Relaxed surfaces of CdGa6Se4As4 (F-43m)

Miller indices refer to the conventional cell with roughly a = 11.3 Å. A slab's termination, or an adsorbate's site, needn't be the most stable one. Unless it was free, the lattice is the bulk crystal's, which may come from another functional.

A (110) slab (12 As, 3 Cd, 18 Ga and 12 Se atoms), relaxed in r2SCAN+rVV10 with the first 15 atoms held:
45
Lattice="8.0188 0 0 0 11.3403 0 0 0 24.4561" pbc="T T F"
Ga 1.988 2.835 11.235
Ga 6.031 2.835 11.235
As 0 4.224 11.211
Se 4.009 4.29 11.199
Ga 2.022 8.505 11.269
Ga 5.997 8.505 11.269
As 4.009 9.894 11.293
Se 0 9.96 11.305
Se 1.952 1.38 13.257
Se 6.067 1.38 13.257
Cd 0 5.67 13.257
Ga 4.009 5.694 13.257
As 2.045 7.116 13.257
As 5.974 7.116 13.257
Ga 4.009 11.316 13.257
As 4.009 9.707 6.628
Se 4.009 4.123 6.832
As 0 4.561 6.941
Se 0 9.917 7.283
Ga 1.95 3.241 7.652
Ga 6.069 3.241 7.652
Ga 2.12 8.706 7.688
Ga 5.899 8.706 7.688
Cd 4.009 11.065 8.96
As 2.047 1.417 9.214
As 5.972 1.417 9.214
Ga 0 5.582 9.186
Ga 0 0.135 9.339
Se 2.093 6.958 9.301
Se 5.926 6.958 9.301
Se 0 9.95 15.047
As 0 4.126 15.29
Se 4.009 4.315 15.311
Ga 2.04 8.52 15.265
Ga 5.979 8.52 15.265
As 4.009 9.94 15.257
Ga 2.051 2.794 15.402
Ga 5.968 2.794 15.402
Ga 0 6.093 16.645
Ga 0 0.425 16.695
Cd 4.009 0.366 17.098
Se 2.041 7.101 17.159
Se 5.978 7.101 17.159
As 1.866 1.66 17.525
As 6.153 1.66 17.525

A (110) slab (12 As, 3 Cd, 18 Ga and 12 Se atoms), relaxed in r2SCAN+rVV10:
45
Lattice="8.0188 0 0 0 11.3403 0 0 0 26.5133" pbc="T T F"
As 4.009 9.62 6.698
Se 0 9.935 7.306
Ga 2.082 8.824 7.831
Ga 5.937 8.824 7.831
Cd 4.009 11.318 8.858
As 1.966 1.552 8.957
As 6.052 1.552 8.957
Ga 0 0.27 9.415
Se 2.098 6.988 9.404
Se 5.92 6.988 9.404
Ga 0 5.907 9.878
Ga 2.118 2.608 11.094
Ga 5.901 2.608 11.094
As 0 3.951 11.168
Se 4.009 4.226 11.188
As 4.009 10.008 11.179
Se 0 9.91 11.34
Ga 2.073 8.574 11.435
Ga 5.946 8.574 11.435
Se 1.96 1.346 13.257
Se 6.059 1.346 13.257
Cd 0 5.457 13.257
Ga 4.009 5.572 13.257
As 2.038 7.005 13.257
As 5.981 7.005 13.257
Ga 4.009 11.335 13.257
Ga 2.073 8.574 15.078
Ga 5.946 8.574 15.078
Se 0 9.91 15.173
As 0 3.951 15.346
Se 4.009 4.226 15.325
As 4.009 10.008 15.334
Ga 2.118 2.608 15.419
Ga 5.901 2.608 15.419
Ga 0 5.907 16.635
Ga 0 0.27 17.099
Se 2.098 6.988 17.109
Se 5.92 6.988 17.109
As 1.966 1.552 17.557
As 6.052 1.552 17.557
Cd 4.009 11.318 17.656
Ga 2.082 8.824 18.682
Ga 5.937 8.824 18.682
Se 0 9.935 19.207
As 4.009 9.62 19.815

A (210) slab (20 As, 5 Cd, 30 Ga and 20 Se atoms), relaxed in r2SCAN+rVV10 with the first 26 atoms held:
75
Lattice="11.3403 0 0 -5.6701 12.6788 0 0 0 27.1253" pbc="T T F"
Cd 5.67 0 11.644
Ga 2.835 6.318 11.633
Ga -2.835 6.361 11.655
As 1.446 4.425 12.24
Se 7.051 4.454 12.328
As -1.446 10.739 12.291
Se 4.29 10.827 12.262
Ga 2.835 2.547 12.89
Ga 8.505 2.525 12.934
Ga -0.024 8.875 12.912
Ga 5.694 8.875 12.912
Se 1.38 0.617 13.496
As -1.446 7.012 13.533
As 7.116 0.647 13.585
Se 4.29 6.923 13.563
Cd 0 5.072 14.18
Ga -2.835 11.389 14.169
Ga 2.835 11.433 14.191
As 9.894 3.131 14.827
Se 4.29 3.22 14.797
As -4.224 9.496 14.775
Se 1.38 9.526 14.864
Ga -0.024 1.268 15.448
Ga 5.694 1.268 15.448
Ga -2.835 7.618 15.426
Ga 2.835 7.596 15.47
Se 4.082 0.688 7.344
As 10.513 1.263 7.491
Ga 1.836 5.466 7.956
As 4.106 9.769 8.131
As 0.926 2.79 8.387
Ga 7.703 5.703 8.424
Se 7.029 3.205 8.514
Ga -0.433 11.682 8.456
Ga 5.359 11.783 8.528
Se -1.334 9.518 8.615
Cd 5.439 7.71 8.952
Ga 8.644 1.453 9.13
Ga 2.68 1.265 9.184
As 4.02 5.607 9.596
As 1.605 12.123 9.647
Se -1.375 5.705 9.804
Se -4.21 12.005 10.142
Ga 2.907 10.112 10.226
Ga -0.06 3.699 10.434
Ga 5.539 3.856 10.366
Ga -2.806 9.998 10.411
As 4.17 1.958 11.011
Se 1.4 8.232 10.97
As 7.027 8.172 10.98
Se 9.964 1.78 11.217
Se 7.077 5.624 16.049
As 1.449 5.732 16.093
Se -1.278 11.921 16.063
As 4.28 12.016 16.113
Ga 2.838 3.856 16.67
Ga 8.671 3.823 16.81
Cd 6.036 10.335 17.015
As 4.381 8.343 17.18
Se -1.254 8.182 17.33
Se 1.446 1.873 17.413
As 7.069 1.857 17.479
Ga -3.011 12.446 17.617
Ga 2.52 12.325 17.713
Ga 5.678 6.45 17.932
Ga 0.116 6.071 18.085
Se -1.336 4.3 18.718
As 3.818 4.92 18.716
Ga 2.66 8.499 18.802
Ga -3.094 8.77 18.773
Cd 5.421 2.971 19.111
Se 1.635 10.651 19.124
As -3.942 10.977 19.213
As 1.991 6.366 19.847
Se 6.98 7.102 19.827

A (100) slab (16 As, 4 Cd, 24 Ga and 16 Se atoms), relaxed in r2SCAN+rVV10 with the first 22 atoms held:
60
Lattice="8.0188 0 0 0 16.0376 0 0 0 25.7689" pbc="T T F"
As 0 2.045 11.438
As 0 5.974 11.438
As 0 10.064 11.438
As 0 13.992 11.438
Se 4.009 2.057 11.504
Se 4.009 5.962 11.504
Se 4.009 10.076 11.504
Se 4.009 13.98 11.504
Cd 0 0 12.884
Ga 4.009 0 12.909
Ga 0 4.009 12.86
Cd 0 8.019 12.884
Ga 4.009 8.019 12.909
Ga 0 12.028 12.86
As 2.045 0 14.331
As 5.974 0 14.331
Se 2.057 4.009 14.265
Se 5.962 4.009 14.265
As 2.045 8.019 14.331
As 5.974 8.019 14.331
Se 2.057 12.028 14.265
Se 5.962 12.028 14.265
Cd 4.009 12.028 7.698
Ga 4.009 9.219 8.07
Ga 4.009 14.838 8.07
As 2.749 4.009 8.46
As 5.269 4.009 8.46
As 1.384 12.028 8.501
As 6.635 12.028 8.501
Se 1.943 8.059 8.639
Se 6.076 8.059 8.639
Se 1.943 15.997 8.639
Se 6.076 15.997 8.639
Ga 2.083 2.182 10.013
Ga 5.936 2.182 10.013
Ga 2.083 5.837 10.013
Ga 5.936 5.837 10.013
Ga 1.921 10.127 10.03
Ga 6.098 10.127 10.03
Ga 1.921 13.929 10.03
Ga 6.098 13.929 10.03
Ga 1.99 2.057 15.733
Ga 6.029 2.057 15.733
Ga 1.99 5.962 15.733
Ga 6.029 5.962 15.733
Ga 2.074 10.024 15.772
Ga 5.945 10.024 15.772
Ga 2.074 14.032 15.772
Ga 5.945 14.032 15.772
Se 0 1.906 17.121
As 4.009 2.81 17.066
As 4.009 5.209 17.066
Se 0 6.112 17.121
Se 0 9.937 17.085
Se 0 14.119 17.085
As 4.009 9.598 17.259
As 4.009 14.458 17.259
Cd 4.009 12.028 17.791
Ga 0 12.028 18.717
Ga 0 4.009 18.813

A (100) slab (16 As, 4 Cd, 24 Ga and 16 Se atoms), relaxed in r2SCAN+rVV10 with the first 22 atoms held:
60
Lattice="8.0188 0 0 0 16.0376 0 0 0 25.7689" pbc="T T F"
As 0 2.045 11.438
As 0 5.974 11.438
As 0 10.064 11.438
As 0 13.992 11.438
Se 4.009 2.057 11.504
Se 4.009 5.962 11.504
Se 4.009 10.076 11.504
Se 4.009 13.98 11.504
Cd 0 0 12.884
Ga 4.009 0 12.909
Ga 0 4.009 12.86
Cd 0 8.019 12.884
Ga 4.009 8.019 12.909
Ga 0 12.028 12.86
As 2.045 0 14.331
As 5.974 0 14.331
Se 2.057 4.009 14.265
Se 5.962 4.009 14.265
As 2.045 8.019 14.331
As 5.974 8.019 14.331
Se 2.057 12.028 14.265
Se 5.962 12.028 14.265
Cd 4.009 12.028 7.715
Ga 4.009 9.221 8.072
Ga 4.009 14.836 8.072
As 2.752 4.009 8.469
As 5.267 4.009 8.469
As 1.405 12.028 8.498
As 6.614 12.028 8.498
Se 1.945 8.065 8.641
Se 6.073 8.065 8.641
Se 1.945 15.991 8.641
Se 6.073 15.991 8.641
Ga 2.082 2.174 10.016
Ga 5.937 2.174 10.016
Ga 2.082 5.845 10.016
Ga 5.937 5.845 10.016
Ga 1.925 10.136 10.033
Ga 6.094 10.136 10.033
Ga 1.925 13.921 10.033
Ga 6.094 13.921 10.033
Ga 2.026 2.065 15.747
Ga 5.993 2.065 15.747
Ga 2.026 5.954 15.747
Ga 5.993 5.954 15.747
Ga 2.109 10.017 15.757
Ga 5.91 10.017 15.757
Ga 2.109 14.039 15.757
Ga 5.91 14.039 15.757
Se 0 1.904 17.102
As 4.009 2.792 17.122
As 4.009 5.227 17.122
Se 0 6.115 17.102
Se 0 9.898 17.062
Se 0 14.158 17.062
As 4.009 9.601 17.279
As 4.009 14.456 17.279
Cd 4.009 12.028 17.818
Ga 0 12.028 18.485
Ga 0 4.009 18.765

A (331) slab (16 As, 4 Cd, 24 Ga and 16 Se atoms), relaxed in r2SCAN+rVV10 with the first 30 atoms held:
60
Lattice="8.0188 0 0 4.0094 17.4766 0 0 0 23.8231" pbc="T T F"
Se 4.009 4.647 9.841
As 8.019 4.58 9.844
As 6.055 13.365 9.792
As 9.983 13.365 9.792
Ga 1.988 3.223 10.14
Ga 6.031 3.223 10.14
Cd 4.009 11.958 10.123
Ga 8.019 11.981 10.118
Se 4.009 16.581 11.039
Se 2.057 7.782 11.108
Se 5.962 7.782 11.108
As 8.019 16.52 11.066
Ga 8.019 6.415 11.43
Ga 6.031 15.173 11.408
Ga 10.006 15.173 11.408
As 1.964 2.327 12.393
As 6.055 2.327 12.393
As 4.009 11.019 12.446
Se 8.019 11.086 12.443
Cd 4.009 0.92 12.725
Ga 8.019 0.943 12.719
Ga 5.997 9.662 12.742
Ga 10.041 9.662 12.742
Se 4.009 5.543 13.641
As 8.019 5.482 13.668
Se 6.067 14.221 13.709
Se 9.971 14.221 13.709
Ga 1.988 4.135 14.009
Ga 6.031 4.135 14.009
Ga 4.009 12.854 14.031
As 2.12 7.158 6.905
As 5.898 7.158 6.905
Se 4.009 15.582 7.009
As 8.019 16.046 6.984
Cd 8.019 5.96 7.701
Ga 4.009 6.104 7.901
Ga 6.092 14.911 7.922
Ga 9.946 14.911 7.922
As 4.009 10.258 8.224
Se 8.019 10.179 8.478
Se 1.911 1.406 8.624
Se 6.108 1.406 8.624
Ga 2.138 8.83 8.695
Ga 5.881 8.83 8.695
Ga 4.009 0.312 8.799
Ga 6.074 16.476 14.51
Ga 9.963 16.476 14.51
Ga 4.009 7.623 14.808
Se 8.019 0.153 15.113
As 6.002 8.878 15.128
As 10.036 8.878 15.128
Cd 8.019 7.358 15.293
As 8.019 17.214 15.753
Ga 4.009 2.176 15.902
Ga 5.922 11.063 16.149
Ga 10.115 11.063 16.149
Se 1.97 3.228 16.229
Se 6.049 3.228 16.229
As 4.009 12.5 16.516
Se 8.019 12.033 16.708

A (100) slab (32 As, 8 Cd, 48 Ga and 32 Se atoms), relaxed in r2SCAN+rVV10 with the first 44 atoms held:
120
Lattice="16.0376 0 0 8.0188 16.0376 0 0 0 25.7689" pbc="T T F"
As 8.019 2.045 11.438
As 16.038 2.045 11.438
As 8.019 5.974 11.438
As 16.038 5.974 11.438
As 8.019 10.064 11.438
As 16.038 10.064 11.438
As 8.019 13.992 11.438
As 16.038 13.992 11.438
Se 4.009 2.057 11.504
Se 12.028 2.057 11.504
Se 4.009 5.962 11.504
Se 12.028 5.962 11.504
Se 12.028 10.076 11.504
Se 20.047 10.076 11.504
Se 12.028 13.98 11.504
Se 20.047 13.98 11.504
Cd 0 0 12.884
Ga 4.009 0 12.909
Cd 8.019 0 12.884
Ga 12.028 0 12.909
Ga 8.019 4.009 12.86
Ga 16.038 4.009 12.86
Ga 4.009 8.019 12.909
Cd 8.019 8.019 12.884
Ga 12.028 8.019 12.909
Cd 16.038 8.019 12.884
Ga 8.019 12.028 12.86
Ga 16.038 12.028 12.86
As 2.045 0 14.331
As 5.974 0 14.331
As 10.064 0 14.331
As 13.992 0 14.331
Se 2.057 4.009 14.265
Se 5.962 4.009 14.265
Se 10.076 4.009 14.265
Se 13.98 4.009 14.265
As 5.974 8.019 14.331
As 10.064 8.019 14.331
As 13.992 8.019 14.331
As 18.083 8.019 14.331
Se 10.076 12.028 14.265
Se 13.98 12.028 14.265
Se 18.095 12.028 14.265
Se 21.999 12.028 14.265
Cd 4.011 4.01 7.715
Cd 12.03 4.009 7.717
Ga 4.01 1.204 8.09
Ga 12.031 1.203 8.093
Ga 4.012 6.816 8.089
Ga 12.029 6.815 8.093
As 6.636 4.016 8.484
As 9.401 4.015 8.481
As 14.657 4.003 8.481
As 17.421 4.004 8.483
As 10.765 12.03 8.468
As 13.288 12.03 8.472
As 18.786 12.026 8.472
As 21.309 12.027 8.466
Se 1.94 0.041 8.649
Se 6.075 0.045 8.65
Se 9.965 0.045 8.649
Se 14.099 0.041 8.65
Se 6.081 7.978 8.65
Se 9.96 7.978 8.649
Se 14.093 7.975 8.65
Se 17.983 7.973 8.649
Ga 1.92 2.123 10.032
Ga 6.104 2.129 10.029
Ga 9.932 2.129 10.028
Ga 14.118 2.124 10.032
Ga 6.098 5.896 10.033
Ga 9.938 5.896 10.03
Ga 14.125 5.889 10.027
Ga 17.953 5.891 10.029
Ga 5.933 10.193 10.011
Ga 10.105 10.196 10.013
Ga 13.966 10.2 10.018
Ga 18.11 10.195 10.017
Ga 10.105 13.864 10.012
Ga 13.966 13.861 10.017
Ga 18.11 13.857 10.018
Ga 21.97 13.86 10.012
Ga 10.163 1.935 15.72
Ga 13.871 1.951 15.714
Ga 10.185 6.067 15.713
Ga 13.895 6.083 15.725
Ga 2.157 2.009 15.759
Ga 5.871 1.991 15.761
Ga 5.861 6.01 15.761
Ga 18.188 6.029 15.756
Ga 5.679 9.932 15.802
Ga 10.345 9.936 15.806
Ga 13.978 10.076 15.757
Ga 18.103 10.09 15.767
Ga 8.016 12.028 15.843
Ga 13.967 13.986 15.753
Ga 18.093 13.961 15.771
Ga 10.351 14.123 15.802
Ga 21.724 14.121 15.806
Se 8.021 9.994 16.994
Se 8.015 14.061 16.994
Se 8.084 1.942 17.132
Se 15.975 1.908 17.106
Se 8.082 6.109 17.105
Se 15.975 6.074 17.132
Se 16.04 9.918 17.09
Se 16.028 14.145 17.09
As 4.007 1.591 17.33
As 12.025 1.556 17.254
As 4.011 6.425 17.33
As 12.03 6.465 17.254
As 12.111 10.756 17.305
As 19.972 10.763 17.302
As 12.108 13.295 17.31
As 19.969 13.298 17.297
Ga 9.176 4.026 17.713
Ga 14.881 3.991 17.715
Cd 4.008 4.008 17.89
Cd 12.028 4.01 17.92
Ga 15.081 12.031 18.434
